Relaxed structures from a DFT study of one Rh atom on free-standing monolayer h-BN with a single B vacancy whose 3 rim atoms are replaced by O

They can include metastable forms and reference structures, such as a clean host or a free molecule. Learned potentials proposed many of the starting structures, and made any amorphous part.

A slab (B35N33O3Rh, net moment 3 μB), relaxed in r2SCAN+rVV10:
72
Lattice="14.9964 0 0 -7.4982 12.9873 0 0 0 14" pbc="T T F"
O -6.161 12.247 5.938
N 2.453 1.431 6.103
O -0.01 1.545 6.127
B -1.227 2.174 6.14
B 1.207 2.177 6.12
B 3.714 2.156 6.148
N -1.261 3.616 6.149
N 1.238 3.619 6.148
N 8.738 3.606 6.148
N 11.244 3.597 6.147
B 9.991 4.323 6.136
N 7.485 5.772 6.141
N 9.988 5.767 6.118
B 8.736 6.494 6.1
N 8.739 7.933 6.065
N 7.472 10.156 6.079
O 6.143 12.22 6.128
B -5.015 12.968 6.081
B 4.987 0.002 6.213
B 7.484 0.003 6.227
B 9.981 0.001 6.207
N 4.976 1.444 6.179
N 7.486 1.445 6.197
N 9.997 1.442 6.18
N 12.524 1.422 6.152
B 6.231 2.165 6.182
B 8.741 2.164 6.175
B 11.261 2.15 6.159
N 3.731 3.603 6.163
N 6.234 3.607 6.169
B -0.012 4.339 6.162
B 2.488 4.333 6.168
B 4.983 4.327 6.174
B 7.486 4.33 6.152
B 12.486 4.33 6.151
N -2.511 5.772 6.165
N -0.012 5.778 6.191
N 2.487 5.775 6.199
N 4.986 5.772 6.192
B -1.263 6.495 6.195
B 1.238 6.496 6.21
B 3.737 6.493 6.209
B 6.238 6.499 6.185
B 11.235 6.49 6.151
N -3.758 7.933 6.182
N -1.263 7.937 6.229
N 1.236 7.938 6.237
N 3.734 7.936 6.23
N 6.236 7.944 6.219
B 9.986 8.647 6.165
B -2.512 8.656 6.227
B -0.014 8.659 6.244
B 2.485 8.657 6.239
B 4.985 8.653 6.223
B 7.492 8.68 6.208
N -5.007 10.096 6.223
N 2.479 10.1 6.246
N 4.972 10.097 6.211
B -3.753 10.823 6.239
B 1.232 10.824 6.248
B 3.723 10.82 6.222
B -6.242 10.893 6.155
B 6.191 10.856 6.152
N -3.755 12.265 6.202
N -1.262 12.268 6.246
N 1.234 12.267 6.234
N 3.726 12.263 6.202
B 4.989 12.959 6.161
N -2.51 10.1 6.258
N -0.015 10.102 6.258
B -1.262 10.825 6.257
Rh 8.337 9.974 8.062

A slab (B35N33O3Rh, net moment 3 μB), relaxed in r2SCAN+rVV10:
72
Lattice="14.9964 0 0 -7.4982 12.9873 0 0 0 14" pbc="T T F"
O -0.002 1.572 5.966
N 2.479 1.415 6.346
N 12.516 1.415 6.336
B 5.005 0.001 6.383
B 7.497 0.003 6.38
B 9.989 0.001 6.378
N 4.993 1.442 6.377
N 7.497 1.446 6.381
N 10.001 1.442 6.373
B -1.219 2.161 6.405
B 1.216 2.16 6.419
B 3.729 2.151 6.383
B 6.244 2.167 6.392
B 8.75 2.166 6.39
B 11.265 2.151 6.377
N 3.742 3.6 6.441
N 6.246 3.61 6.425
N 8.748 3.61 6.424
N 11.251 3.6 6.438
B 7.497 4.333 6.446
N -0.002 10.101 6.444
B -1.248 10.823 6.429
B 1.245 10.823 6.426
N -3.737 12.26 6.415
N -1.248 12.265 6.388
N 1.245 12.265 6.386
N 3.734 12.26 6.405
B -4.989 12.965 6.447
B 4.987 12.964 6.43
N -1.25 3.616 6.512
N 1.248 3.617 6.515
B -2.497 4.327 6.5
B -0.001 4.337 6.519
B 2.494 4.327 6.501
B 4.993 4.327 6.453
B 10.001 4.327 6.453
N -2.502 5.773 6.524
N -0.001 5.778 6.529
N 2.499 5.774 6.523
N 4.999 5.775 6.496
N 7.497 5.779 6.492
N 9.994 5.775 6.497
B -3.751 6.494 6.513
B -1.252 6.494 6.523
B 1.249 6.494 6.523
B 3.748 6.494 6.512
B 6.249 6.503 6.51
B 8.745 6.503 6.511
N -3.751 7.939 6.516
N -1.251 7.938 6.506
N 1.248 7.938 6.505
N 3.748 7.939 6.513
N 6.252 7.954 6.541
N 8.741 7.954 6.544
B -4.999 8.662 6.529
B -2.499 8.657 6.497
B -0.002 8.658 6.486
B 2.496 8.657 6.494
B 4.996 8.661 6.525
N -4.994 10.105 6.527
N -2.496 10.099 6.464
N 2.493 10.099 6.459
N 4.991 10.104 6.518
B -3.74 10.82 6.47
B 3.737 10.82 6.461
B 7.497 8.694 6.561
N 7.497 10.16 6.596
B -6.224 10.854 6.581
B 6.22 10.853 6.568
O -6.156 12.233 6.613
O 6.154 12.231 6.582
Rh 0.011 1.154 8.034

A slab (B35N33O3Rh, net moment 3 μB), relaxed in r2SCAN+rVV10:
72
Lattice="14.9964 0 0 -7.4982 12.9873 0 0 0 14" pbc="T T F"
O -6.161 12.205 5.971
N 4.985 5.779 6.35
N 6.235 7.949 6.323
B 4.98 8.659 6.329
B 7.481 8.687 6.319
N 4.972 10.1 6.338
N 7.473 10.141 6.257
B -6.248 10.849 6.296
B 6.206 10.838 6.322
N 4.973 1.449 6.434
N 2.451 1.451 6.351
B 3.713 2.162 6.374
B 6.227 2.167 6.436
N 1.236 3.63 6.415
N 3.73 3.612 6.36
N 6.234 3.612 6.4
B 2.489 4.342 6.37
B 4.983 4.332 6.368
B 7.485 4.333 6.416
N 2.485 5.783 6.368
N 7.485 5.778 6.387
B 1.235 6.503 6.411
B 3.735 6.5 6.351
B 6.236 6.503 6.351
B 8.732 6.504 6.413
N 1.232 7.943 6.421
N 3.731 7.941 6.35
N 8.728 7.951 6.388
B 2.481 8.662 6.393
N 2.478 10.104 6.419
B 3.724 10.821 6.402
O 6.149 12.215 6.404
B 4.975 0.004 6.5
B 7.48 0.006 6.492
B 9.98 0.003 6.486
N 7.485 1.449 6.475
N 9.999 1.444 6.506
B 1.229 2.196 6.473
B 8.74 2.167 6.482
B 11.262 2.152 6.53
N -1.257 3.613 6.524
N 8.738 3.61 6.463
N 11.244 3.599 6.521
B -0.013 4.346 6.469
B 9.989 4.328 6.483
B 12.485 4.332 6.512
N -2.514 5.775 6.495
N -0.016 5.783 6.453
N 9.983 5.775 6.464
B -1.267 6.502 6.48
B 11.231 6.498 6.485
N -3.767 7.941 6.492
N -1.267 7.942 6.487
B -2.517 8.664 6.5
B -0.018 8.665 6.466
B 9.98 8.667 6.452
N -5.012 10.105 6.456
N -2.513 10.104 6.512
N -0.017 10.107 6.486
B -3.76 10.83 6.501
B -1.267 10.83 6.509
B 1.23 10.828 6.465
N -3.761 12.267 6.527
N -1.266 12.272 6.511
N 1.233 12.271 6.486
N 3.728 12.264 6.456
B -5.046 12.967 6.476
B 4.992 12.954 6.475
N 12.532 1.418 6.558
B -1.226 2.173 6.59
O 0.011 1.546 6.681
Rh -6.552 12.64 8.029

A slab (B35N33O3Rh, net moment 3 μB), relaxed in r2SCAN+rVV10:
72
Lattice="14.9964 0 0 -7.4982 12.9873 0 0 0 14" pbc="T T F"
O 6.124 12.247 5.935
N 12.506 1.431 6.103
O -0.027 1.545 6.126
B -1.245 2.177 6.119
B 1.19 2.174 6.139
B 11.245 2.156 6.148
N -1.276 3.619 6.147
N 1.223 3.616 6.147
N 3.715 3.597 6.145
N 6.221 3.606 6.148
B 2.473 4.33 6.149
B 4.968 4.322 6.136
N 4.971 5.767 6.118
N 7.474 5.772 6.142
B 3.724 6.49 6.149
B 6.223 6.494 6.101
N 6.221 7.933 6.066
N 7.487 10.156 6.081
O -6.18 12.22 6.129
B 4.977 12.967 6.079
B 4.978 0.001 6.205
B 7.475 0.003 6.226
B 9.972 0.002 6.212
N 2.435 1.422 6.151
N 4.962 1.442 6.179
N 7.473 1.444 6.196
N 9.983 1.443 6.178
B 3.698 2.15 6.158
B 6.218 2.164 6.174
B 8.729 2.165 6.181
N 8.725 3.607 6.17
N 11.228 3.603 6.164
B -0.026 4.338 6.16
B 7.473 4.329 6.153
B 9.976 4.327 6.175
B 12.471 4.333 6.168
N -2.525 5.775 6.199
N -0.025 5.778 6.188
N 2.474 5.772 6.162
N 9.973 5.772 6.194
B -1.275 6.496 6.208
B 1.226 6.495 6.192
B 8.721 6.499 6.187
B 11.222 6.493 6.21
N -3.772 7.935 6.231
N -1.273 7.937 6.235
N 1.225 7.937 6.225
N 3.721 7.933 6.179
N 8.723 7.944 6.22
B 4.973 8.647 6.165
B -2.522 8.657 6.239
B -0.024 8.659 6.241
B 2.474 8.656 6.224
B 7.467 8.68 6.209
B 9.974 8.653 6.224
N -5.009 10.097 6.212
N -2.516 10.099 6.244
N 4.969 10.095 6.224
B -3.761 10.82 6.221
B -1.27 10.824 6.246
B 3.715 10.823 6.238
B -6.228 10.855 6.153
B 6.205 10.893 6.155
N -3.764 12.263 6.201
N -1.271 12.267 6.232
N 1.225 12.267 6.244
N 3.717 12.265 6.201
B -5.026 12.959 6.16
N -0.023 10.102 6.255
N 2.472 10.099 6.255
B 1.224 10.824 6.254
Rh 6.619 9.979 8.065

A slab (B35N33O3Rh, net moment 3 μB), relaxed in r2SCAN+rVV10:
72
Lattice="14.9964 0 0 -7.4982 12.9873 0 0 0 14" pbc="T T F"
N -3.72 7.915 5.747
N -2.481 5.768 5.825
N 10.011 5.754 5.773
B -3.732 6.474 5.77
B 8.76 6.466 5.79
N 8.772 7.907 5.768
B -4.97 8.617 5.764
B -2.471 8.642 5.812
N -4.954 10.06 5.828
N 8.749 3.595 5.917
N 11.253 3.608 5.928
B -2.499 4.332 5.922
B 7.499 4.311 5.913
B 10.002 4.314 5.863
N 7.504 5.754 5.86
B -1.23 6.489 5.872
B 6.257 6.48 5.942
N -1.221 7.931 5.858
B 7.527 8.622 5.894
B 0.03 8.656 5.946
N -2.469 10.086 5.858
B -3.715 10.793 5.891
B -1.22 10.812 5.936
N 4.978 1.421 6.047
N 7.494 1.433 6.017
B 6.241 2.147 6.013
B 8.754 2.154 6.022
N -1.248 3.623 6.031
N 6.244 3.589 5.982
B 0.003 4.336 6.026
B 4.996 4.308 6.019
N 0.02 5.773 5.951
N 2.516 5.766 6.041
N 5.006 5.755 6.006
B 1.272 6.497 5.999
B 3.769 6.496 6.045
N 1.281 7.94 6.005
N 6.27 7.926 5.979
N 0.031 10.097 5.976
N 7.557 10.059 6.005
B -6.186 10.742 5.999
N -3.749 12.238 6.002
N -1.243 12.254 5.978
B -2.494 12.969 6.007
B 0.012 12.977 6.023
N 10 1.447 6.145
B 3.718 2.129 6.1
B 11.254 2.177 6.143
N 1.248 3.6 6.106
N 3.738 3.577 6.077
B 2.504 4.322 6.074
N 3.782 7.943 6.091
B 2.534 8.67 6.09
B 5.036 8.676 6.124
B 1.284 10.822 6.079
N 1.261 12.263 6.08
B -5.002 12.926 6.135
N 2.44 1.387 6.18
B 1.21 2.167 6.211
N 2.541 10.111 6.161
O -6.167 12.135 6.207
B 2.512 12.983 6.224
O -0.032 1.546 6.344
B 13.715 2.207 6.264
N 5.061 10.12 6.318
B 3.79 10.853 6.347
N 12.492 1.496 6.394
B 6.357 10.777 6.421
N 3.736 12.281 6.463
B 12.338 0.127 7.009
Rh 6.944 12.48 7.248
O 5.355 12.884 8.253

A slab (B35N33O3Rh, net moment 3 μB), relaxed in r2SCAN+rVV10:
72
Lattice="14.9964 0 0 -7.4982 12.9873 0 0 0 14" pbc="T T F"
Rh -6.719 12.34 5.972
O 6.175 12.2 7.317
B 5.014 12.957 7.416
B 7.497 0.006 7.526
B 10 0.003 7.498
N 7.499 1.449 7.547
N 10.014 1.444 7.489
N 12.547 1.419 7.455
B -1.214 2.181 7.544
B 8.755 2.167 7.527
B 11.276 2.152 7.481
N 8.751 3.61 7.544
N 11.257 3.6 7.503
B -2.5 4.337 7.525
B 10.002 4.329 7.524
N -2.502 5.778 7.522
N 9.996 5.775 7.526
B -3.753 6.501 7.509
B -1.253 6.502 7.545
N -3.753 7.942 7.486
N -1.252 7.943 7.521
B -5.003 8.672 7.492
B -2.504 8.664 7.492
B -0.004 8.664 7.544
N -4.995 10.106 7.462
N -2.499 10.106 7.489
N -0.003 10.107 7.523
B -3.751 10.823 7.498
B -1.253 10.829 7.507
B 1.245 10.828 7.529
B 3.739 10.819 7.536
B 6.221 10.819 7.523
B -6.245 10.868 7.515
N -1.251 12.273 7.518
N 1.251 12.271 7.515
N 3.751 12.264 7.482
B 4.993 0.005 7.558
N 4.987 1.448 7.626
O 0.004 1.549 7.625
B 6.242 2.167 7.6
N -1.249 3.621 7.56
N 6.247 3.611 7.625
B -0.001 4.346 7.616
B 7.499 4.333 7.591
N -0.003 5.784 7.597
N 7.497 5.777 7.602
B 1.248 6.502 7.621
B 6.248 6.5 7.634
B 8.745 6.506 7.561
N 1.246 7.943 7.59
N 3.743 7.938 7.639
N 6.245 7.945 7.638
N 8.741 7.951 7.558
B 2.495 8.661 7.598
B 4.993 8.655 7.631
B 7.492 8.685 7.619
N 2.492 10.104 7.554
N 4.983 10.096 7.584
N 7.477 10.133 7.641
N -3.749 12.27 7.551
B 1.225 2.187 7.701
B 3.726 2.159 7.698
N 1.248 3.626 7.682
N 3.742 3.607 7.694
B 2.5 4.339 7.689
B 4.995 4.329 7.661
N 2.497 5.78 7.665
N 4.997 5.775 7.659
B 3.747 6.497 7.659
B -5.01 12.968 7.716
N 2.463 1.439 7.763
O -6.142 12.212 8.028

A slab (B35N33O3Rh, net moment 3 μB), relaxed in r2SCAN+rVV10:
72
Lattice="14.9964 0 0 -7.4982 12.9873 0 0 0 14" pbc="T T F"
Rh -6.531 12.4 5.968
N 12.531 1.416 7.403
O -0.001 1.544 7.434
B 11.262 2.149 7.436
B -1.227 2.175 7.439
O 6.157 12.203 7.376
B 4.997 12.951 7.412
B 4.978 0 7.497
B 7.481 0.002 7.481
B 9.983 -0.001 7.464
N 7.485 1.445 7.498
N 9.999 1.441 7.451
B 6.227 2.164 7.544
B 8.74 2.164 7.484
N -1.261 3.615 7.486
N 8.737 3.606 7.506
N 11.243 3.597 7.457
B -0.014 4.342 7.542
B 9.988 4.325 7.488
B 12.483 4.332 7.476
N -2.515 5.773 7.487
N -0.016 5.78 7.543
N 9.982 5.771 7.503
B -1.267 6.498 7.506
B 8.731 6.501 7.546
B 11.23 6.496 7.487
N -3.766 7.937 7.476
N -1.266 7.939 7.492
B -2.516 8.659 7.475
B -0.017 8.661 7.51
B 9.981 8.664 7.499
N -5.007 10.099 7.484
N -2.511 10.101 7.466
N -0.016 10.103 7.487
N 2.478 10.1 7.529
B -3.76 10.821 7.477
B -1.266 10.826 7.471
B 1.231 10.824 7.496
B 3.725 10.817 7.522
B 6.207 10.826 7.546
N -3.76 12.263 7.485
N -1.265 12.269 7.471
N 1.235 12.268 7.477
N 3.733 12.261 7.465
N 4.972 1.444 7.559
B 1.217 2.187 7.577
B 3.711 2.157 7.624
N 1.234 3.624 7.599
N 3.728 3.606 7.629
N 6.233 3.608 7.575
B 2.487 4.337 7.624
B 4.981 4.327 7.609
B 7.484 4.329 7.552
N 2.484 5.778 7.614
N 4.984 5.773 7.619
N 7.484 5.774 7.575
B 1.234 6.499 7.574
B 3.734 6.495 7.619
B 6.235 6.498 7.607
N 1.232 7.939 7.553
N 3.73 7.936 7.608
N 6.233 7.944 7.621
N 8.727 7.947 7.559
B 2.481 8.658 7.567
B 4.979 8.654 7.612
B 7.479 8.683 7.616
N 4.97 10.095 7.578
B -6.253 10.855 7.577
B -5.035 12.964 7.596
N 2.449 1.441 7.668
N 7.467 10.134 7.652
O -6.153 12.203 8.032

A slab (B35N33O3Rh, net moment 3 μB), relaxed in r2SCAN+rVV10:
72
Lattice="14.9964 0 0 -7.4982 12.9873 0 0 0 14" pbc="T T F"
N 2.451 1.427 6.037
N 4.977 1.445 6.047
N 12.522 1.427 6.044
B -1.23 2.176 6.047
B 1.207 2.176 6.044
B 3.714 2.154 6.04
B 6.231 2.166 6.046
B 8.742 2.166 6.048
B 11.26 2.154 6.044
N -1.261 3.619 6.037
N 1.238 3.619 6.036
N 3.731 3.602 6.038
N 6.235 3.61 6.041
N 8.738 3.61 6.042
N 11.242 3.602 6.04
B -0.012 4.339 6.036
B 2.488 4.333 6.034
B 4.983 4.327 6.038
B 7.487 4.331 6.039
B 9.99 4.327 6.039
B 12.485 4.333 6.035
N -2.511 5.774 6.033
N -0.012 5.778 6.034
N 2.488 5.774 6.034
N 4.987 5.773 6.037
N 7.487 5.777 6.036
N 9.986 5.773 6.036
B -1.262 6.497 6.035
B 1.238 6.497 6.036
B 3.736 6.494 6.036
B 6.237 6.499 6.036
B 8.737 6.499 6.035
B 11.237 6.494 6.034
N -3.756 7.935 6.039
N -1.26 7.937 6.04
N 1.236 7.937 6.041
N 3.733 7.935 6.042
N 6.237 7.947 6.037
N 8.736 7.947 6.036
B -5.001 8.662 6.048
B -2.507 8.658 6.043
B -0.012 8.66 6.043
B 2.484 8.658 6.046
B 7.487 8.669 6.033
N -2.501 10.1 6.05
N -0.012 10.102 6.05
N 7.486 10.141 5.991
O -6.166 12.233 5.997
O 6.143 12.233 6.007
B -5.013 12.962 6.031
B 4.99 12.962 6.039
B 4.99 0.002 6.055
B 7.487 0.004 6.056
B 9.983 0.002 6.059
N 7.487 1.447 6.052
N 9.996 1.445 6.051
O -0.012 1.546 6.067
B 4.978 8.661 6.051
N -4.986 10.094 6.073
N 2.477 10.1 6.054
N 4.963 10.094 6.077
B -3.747 10.82 6.06
B -1.257 10.825 6.052
B 1.234 10.825 6.054
B 3.723 10.82 6.065
B -6.219 10.855 6.132
B 6.196 10.854 6.135
N -3.749 12.265 6.059
N -1.258 12.269 6.057
N 1.235 12.269 6.06
N 3.726 12.265 6.065
Rh 7.489 10.753 8.009

A slab (B35N33O3Rh, net moment 3 μB), relaxed in r2SCAN+rVV10:
72
Lattice="14.9964 0 0 -7.4982 12.9873 0 0 0 14" pbc="T T F"
O 6.185 12.224 5.847
N 12.57 1.427 6.219
B 6.261 10.884 6.206
B 5.062 12.959 6.159
B 5.028 0.004 6.34
B 7.527 0.004 6.344
B 10.023 0.008 6.344
N 2.488 1.425 6.344
N 10.04 1.447 6.327
O 0.028 1.547 6.302
B -1.187 2.179 6.256
B 1.245 2.177 6.318
B 3.751 2.154 6.345
B 8.782 2.168 6.339
B 11.306 2.153 6.283
N -1.222 3.621 6.271
N 1.277 3.62 6.306
N 3.77 3.603 6.338
N 6.275 3.611 6.347
N 8.778 3.611 6.332
N 11.283 3.602 6.294
B -2.472 4.335 6.28
B 0.028 4.341 6.288
B 2.527 4.334 6.317
B 5.023 4.329 6.34
B 7.526 4.334 6.338
B 10.03 4.329 6.314
N -2.474 5.777 6.285
N 0.025 5.779 6.287
N 2.527 5.776 6.307
N 5.027 5.776 6.333
N 7.526 5.779 6.331
N 10.023 5.777 6.312
B -3.724 6.498 6.297
B -1.225 6.498 6.284
B 1.275 6.496 6.29
B 3.776 6.496 6.315
B 6.279 6.503 6.329
B 8.773 6.506 6.319
N -3.723 7.94 6.299
N -1.226 7.939 6.286
N 1.271 7.936 6.278
N 3.774 7.939 6.303
N 6.282 7.952 6.318
N 8.77 7.955 6.312
B -4.971 8.663 6.303
B -2.474 8.661 6.297
B 0.023 8.66 6.283
B 2.517 8.656 6.275
B 5.026 8.65 6.312
B 7.526 8.702 6.3
N -4.963 10.103 6.306
N -2.47 10.103 6.311
N 0.02 10.103 6.295
N 2.5 10.091 6.253
N 5.025 10.099 6.257
N 7.53 10.159 6.265
B -3.715 10.824 6.318
B -1.224 10.827 6.314
B 1.267 10.822 6.295
B 3.746 10.808 6.326
B -6.196 10.853 6.303
N -3.714 12.267 6.334
N -1.22 12.271 6.334
N 1.279 12.269 6.34
N 3.781 12.272 6.307
B -4.981 12.96 6.344
N 5.016 1.446 6.351
N 7.528 1.448 6.353
B 6.271 2.168 6.351
O -6.135 12.222 6.351
Rh 4.806 11.231 8.153

A slab (B35N33O3Rh, net moment 3 μB), relaxed in r2SCAN+rVV10:
72
Lattice="14.9964 0 0 -7.4982 12.9873 0 0 0 14" pbc="T T F"
O 5.363 12.88 5.747
Rh 6.952 12.478 6.754
B 12.345 0.125 6.99
N 3.743 12.28 7.536
N 12.499 1.495 7.603
B 6.364 10.776 7.584
O -0.025 1.545 7.659
B -1.274 2.206 7.736
N 5.068 10.12 7.687
B 3.796 10.852 7.655
N 2.447 1.387 7.825
B 1.217 2.166 7.793
N 2.548 10.11 7.842
O -6.16 12.134 7.8
B 2.518 12.983 7.775
N 10.007 1.446 7.851
B 3.725 2.128 7.904
B 11.26 2.176 7.853
N 1.255 3.599 7.898
N 3.745 3.576 7.928
B 2.511 4.321 7.932
N 3.789 7.942 7.914
B 2.541 8.67 7.915
B 5.042 8.675 7.88
B 1.291 10.822 7.923
N 1.267 12.262 7.92
B -4.995 12.926 7.87
N 4.985 1.421 7.955
N 7.501 1.432 7.982
B 6.248 2.147 7.987
B 8.76 2.153 7.975
N -1.242 3.622 7.969
N 6.251 3.589 8.018
B 0.01 4.335 7.977
B 5.003 4.307 7.984
N 2.523 5.765 7.964
N 5.013 5.754 7.998
B 1.279 6.496 8.006
B 3.776 6.495 7.96
N 1.288 7.939 8.001
N 6.276 7.925 8.025
N 0.038 10.096 8.027
N 7.564 10.058 8
B -6.179 10.742 8.005
N -3.742 12.237 8.002
N -1.236 12.253 8.023
B -2.487 12.968 7.995
B 0.019 12.977 7.977
N 8.756 3.595 8.079
N 11.259 3.607 8.067
B -2.493 4.331 8.076
B 7.506 4.31 8.085
B 10.009 4.314 8.133
N 0.027 5.772 8.052
N 7.511 5.754 8.139
B -1.223 6.488 8.13
B 6.264 6.479 8.06
N -1.214 7.93 8.145
B 7.534 8.622 8.109
B 0.037 8.655 8.057
N -2.462 10.085 8.144
B -3.708 10.793 8.111
B -1.213 10.811 8.066
N -2.474 5.767 8.174
N 10.018 5.754 8.224
B -3.726 6.473 8.229
B 8.767 6.465 8.209
N 8.779 7.906 8.233
B -4.963 8.616 8.237
B -2.464 8.641 8.189
N -4.947 10.06 8.173
N -3.713 7.915 8.253
